Relaxed structures: Fm-3m Ag(111) on P-3m1 BaMg2Sb2(0001)

19 cells of Ag(111) on 7 of BaMg2Sb2(0001), with [2-53] along [5-4-10]; the film is strained by +0.4% and +0.4% in the plane and −0.1% along its normal. The learned potential PET-MAD placed the film on the substrate, for up to three pairs of terminations. DFT then relaxed up to 6 Å on each side of the interface, with the rest of the substrate held and the rest of the film rigid, and the same atoms of each slab alone.

The interface (Ag95Ba21Mg42Sb42), relaxed in r2SCAN+rVV10:
200
Lattice="-2.3879 12.4081 0 -9.5518 -8.2721 0 0 0 48" pbc="T T F"
Mg -9.556 -2.755 7.172
Mg -4.78 -2.755 7.172
Mg -7.168 1.381 7.172
Mg -2.392 1.381 7.172
Mg -9.556 5.517 7.172
Mg -4.78 5.517 7.172
Mg -2.392 9.653 7.172
Sb -9.554 -5.514 7.705
Sb -7.166 -1.378 7.705
Sb -2.39 -1.378 7.705
Sb -9.554 2.758 7.705
Sb -4.778 2.758 7.705
Sb -7.166 6.894 7.705
Sb -2.39 6.894 7.705
Ba -9.55 -8.269 10.009
Ba -7.162 -4.133 10.009
Ba -9.55 0.003 10.009
Ba -4.774 0.003 10.009
Ba -7.162 4.139 10.009
Ba -2.387 4.139 10.009
Ba -4.774 8.275 10.009
Sb -9.552 -2.757 12.192
Sb -4.776 -2.757 12.192
Sb -7.164 1.379 12.192
Sb -2.388 1.379 12.192
Sb -9.552 5.515 12.192
Sb -4.776 5.515 12.192
Sb -2.388 9.651 12.192
Mg -9.552 -5.515 13.069
Mg -7.164 -1.379 13.069
Mg -2.388 -1.379 13.069
Mg -9.552 2.757 13.069
Mg -4.776 2.757 13.069
Mg -7.164 6.893 13.069
Mg -2.388 6.893 13.069
Mg -9.552 -2.757 15.088
Mg -4.776 -2.757 15.088
Mg -7.164 1.379 15.088
Mg -2.388 1.379 15.088
Mg -9.552 5.515 15.088
Mg -4.776 5.515 15.088
Mg -2.388 9.651 15.088
Sb -9.552 -5.515 15.965
Sb -7.164 -1.379 15.965
Sb -2.388 -1.379 15.965
Sb -9.552 2.757 15.965
Sb -4.776 2.757 15.965
Sb -7.164 6.893 15.965
Sb -2.388 6.893 15.965
Ba -7.164 -4.136 18.153
Ba -9.552 0 18.153
Ba -4.776 0 18.153
Ba 0 0 18.153
Ba -7.164 4.136 18.153
Ba -2.388 4.136 18.153
Ba -4.776 8.272 18.153
Sb -9.552 -2.757 20.341
Sb -4.776 -2.757 20.341
Sb -7.164 1.379 20.341
Sb -2.388 1.379 20.341
Sb -9.552 5.515 20.341
Sb -4.776 5.515 20.341
Sb -2.388 9.651 20.341
Mg -9.552 -5.515 21.218
Mg -7.164 -1.379 21.218
Mg -2.388 -1.379 21.218
Mg -9.552 2.757 21.218
Mg -4.776 2.757 21.218
Mg -7.164 6.893 21.218
Mg -2.388 6.893 21.218
Mg -9.552 -2.757 23.237
Mg -4.776 -2.757 23.237
Mg -7.164 1.379 23.237
Mg -2.388 1.379 23.237
Mg -9.552 5.515 23.237
Mg -4.776 5.515 23.237
Mg -2.388 9.651 23.237
Sb -9.552 -5.515 24.114
Sb -7.164 -1.379 24.114
Sb -2.388 -1.379 24.114
Sb -9.552 2.757 24.114
Sb -4.776 2.757 24.114
Sb -7.164 6.893 24.114
Sb -2.388 6.893 24.114
Ba -9.561 -0.031 26.245
Ba -7.181 4.163 26.249
Ba -7.161 -4.137 26.302
Ba -4.744 0.006 26.26
Ba -0.008 -0.003 26.304
Ba -2.386 4.131 26.316
Ba -4.781 8.266 26.277
Sb -7.173 1.399 28.288
Sb -4.739 -2.725 28.51
Sb -9.572 5.452 28.534
Sb -4.825 5.549 28.518
Sb -2.388 9.578 28.473
Sb -9.474 -2.748 28.553
Sb -2.429 1.415 28.61
Mg -9.536 -5.519 29.199
Mg -2.322 -1.381 29.205
Mg -7.064 -1.271 29.177
Mg -9.557 2.637 29.17
Mg -4.896 2.809 29.186
Mg -2.371 6.811 29.198
Mg -7.233 6.93 29.203
Ag -7.136 1.241 31.218
Ag -5.636 -3.541 31.338
Ag -3.741 4.944 31.315
Ag -2.48 10.614 31.304
Ag -9.002 -7.249 31.449
Ag -10.516 -2.457 31.405
Ag -5.024 -0.735 31.426
Ag -9.903 0.404 31.439
Ag -8.654 6.01 31.414
Ag -8.388 -4.401 31.508
Ag -2.236 0.178 31.456
Ag -1.637 2.979 31.47
Ag -6.491 4.061 31.457
Ag -5.837 6.887 31.539
Ag -5.279 9.708 31.541
Ag -3.121 7.823 31.584
Ag -7.805 -1.588 31.667
Ag -4.366 2.072 31.651
Ag -9.245 3.22 31.693
Ag -7.87 -6.027 33.814
Ag -10.006 -4.046 33.811
Ag -7.225 -3.21 33.836
Ag -4.506 -2.314 33.829
Ag -1.689 -1.439 33.762
Ag -9.434 -1.223 33.848
Ag -6.587 -0.313 33.802
Ag -3.827 0.475 33.847
Ag -1.091 1.397 33.809
Ag -8.726 1.557 33.825
Ag -6.033 2.479 33.816
Ag -3.212 3.371 33.821
Ag -10.93 3.574 33.829
Ag -5.336 5.289 33.832
Ag -2.598 6.152 33.768
Ag -7.506 7.286 33.76
Ag -1.955 9.039 33.833
Ag -8.098 4.479 33.853
Ag -4.739 8.138 33.861
Ag -9.484 -5.645 36.154
Ag -6.719 -4.774 36.154
Ag -8.856 -2.815 36.154
Ag -6.091 -1.944 36.154
Ag -3.326 -1.073 36.154
Ag -0.561 -0.202 36.154
Ag -8.227 0.015 36.154
Ag -5.462 0.886 36.154
Ag -2.697 1.757 36.154
Ag -10.364 1.974 36.154
Ag -7.599 2.845 36.154
Ag -4.834 3.716 36.154
Ag -2.069 4.587 36.154
Ag -9.736 4.804 36.154
Ag -6.971 5.675 36.154
Ag -4.206 6.546 36.154
Ag -1.441 7.417 36.154
Ag -6.342 8.505 36.154
Ag -3.577 9.376 36.154
Ag -8.977 -7.242 38.498
Ag -8.349 -4.412 38.498
Ag -5.584 -3.541 38.498
Ag -10.486 -2.453 38.498
Ag -7.721 -1.582 38.498
Ag -4.956 -0.711 38.498
Ag -2.191 0.16 38.498
Ag -9.857 0.377 38.498
Ag -7.092 1.248 38.498
Ag -4.327 2.119 38.498
Ag -1.562 2.99 38.498
Ag -9.229 3.207 38.498
Ag -6.464 4.078 38.498
Ag -3.699 4.949 38.498
Ag -8.601 6.037 38.498
Ag -5.835 6.908 38.498
Ag -3.071 7.779 38.498
Ag -5.207 9.738 38.498
Ag -2.442 10.608 38.498
Ag -7.848 -6.007 40.85
Ag -9.985 -4.048 40.85
Ag -7.22 -3.177 40.85
Ag -4.455 -2.306 40.85
Ag -1.69 -1.435 40.85
Ag -9.357 -1.218 40.85
Ag -6.592 -0.347 40.85
Ag -3.827 0.524 40.85
Ag -1.062 1.395 40.85
Ag -8.728 1.612 40.85
Ag -5.963 2.483 40.85
Ag -3.198 3.354 40.85
Ag -10.865 3.571 40.85
Ag -8.1 4.442 40.85
Ag -5.335 5.313 40.85
Ag -2.57 6.184 40.85
Ag -7.471 7.272 40.85
Ag -4.707 8.143 40.85
Ag -1.941 9.014 40.85

The strained slab of Fm-3m Ag(111) alone (Ag95), relaxed in r2SCAN+rVV10:
95
Lattice="-2.3879 12.4081 0 -9.5518 -8.2721 0 0 0 22.4" pbc="T T F"
Ag -9.014 -7.246 6.507
Ag -8.384 -4.417 6.506
Ag -5.62 -3.546 6.507
Ag -10.522 -2.457 6.507
Ag -7.757 -1.587 6.506
Ag -4.991 -0.716 6.507
Ag -2.226 0.155 6.506
Ag -9.893 0.373 6.507
Ag -7.128 1.243 6.505
Ag -4.363 2.114 6.506
Ag -1.597 2.986 6.506
Ag -9.263 3.204 6.507
Ag -6.499 4.074 6.507
Ag -3.734 4.944 6.507
Ag -8.636 6.034 6.507
Ag -5.871 6.903 6.506
Ag -3.106 7.775 6.506
Ag -5.243 9.733 6.506
Ag -2.477 10.605 6.507
Ag -7.882 -6.013 8.86
Ag -10.018 -4.053 8.86
Ag -7.254 -3.182 8.86
Ag -4.489 -2.311 8.86
Ag -1.724 -1.441 8.86
Ag -9.391 -1.224 8.86
Ag -6.625 -0.353 8.86
Ag -3.86 0.518 8.86
Ag -1.096 1.39 8.86
Ag -8.762 1.606 8.86
Ag -5.998 2.478 8.859
Ag -3.233 3.348 8.86
Ag -10.898 3.566 8.86
Ag -8.133 4.437 8.861
Ag -5.368 5.307 8.86
Ag -2.604 6.178 8.86
Ag -7.505 7.267 8.86
Ag -4.74 8.137 8.861
Ag -1.975 9.008 8.86
Ag -9.518 -5.649 11.198
Ag -6.753 -4.779 11.198
Ag -8.889 -2.819 11.198
Ag -6.125 -1.949 11.198
Ag -3.36 -1.078 11.198
Ag -0.595 -0.207 11.198
Ag -8.261 0.01 11.198
Ag -5.496 0.881 11.198
Ag -2.731 1.752 11.198
Ag -10.398 1.97 11.198
Ag -7.633 2.84 11.198
Ag -4.868 3.711 11.198
Ag -2.103 4.582 11.198
Ag -9.769 4.8 11.198
Ag -7.004 5.67 11.198
Ag -4.239 6.541 11.198
Ag -1.474 7.412 11.198
Ag -6.376 8.5 11.198
Ag -3.611 9.371 11.198
Ag -9.011 -7.247 13.542
Ag -8.383 -4.417 13.542
Ag -5.618 -3.546 13.542
Ag -10.519 -2.457 13.542
Ag -7.754 -1.587 13.542
Ag -4.989 -0.716 13.542
Ag -2.224 0.155 13.542
Ag -9.891 0.373 13.542
Ag -7.126 1.243 13.542
Ag -4.361 2.114 13.542
Ag -1.596 2.985 13.542
Ag -9.263 3.202 13.542
Ag -6.498 4.073 13.542
Ag -3.733 4.944 13.542
Ag -8.634 6.032 13.542
Ag -5.869 6.903 13.542
Ag -3.104 7.774 13.542
Ag -5.241 9.733 13.542
Ag -2.476 10.604 13.542
Ag -7.882 -6.012 15.895
Ag -10.019 -4.052 15.895
Ag -7.254 -3.182 15.895
Ag -4.489 -2.311 15.895
Ag -1.724 -1.44 15.895
Ag -9.39 -1.222 15.895
Ag -6.625 -0.352 15.895
Ag -3.86 0.519 15.895
Ag -1.095 1.39 15.895
Ag -8.762 1.607 15.895
Ag -5.997 2.478 15.895
Ag -3.232 3.349 15.895
Ag -10.899 3.567 15.895
Ag -8.134 4.437 15.895
Ag -5.369 5.308 15.895
Ag -2.604 6.179 15.895
Ag -7.505 7.267 15.895
Ag -4.74 8.138 15.895
Ag -1.975 9.009 15.895
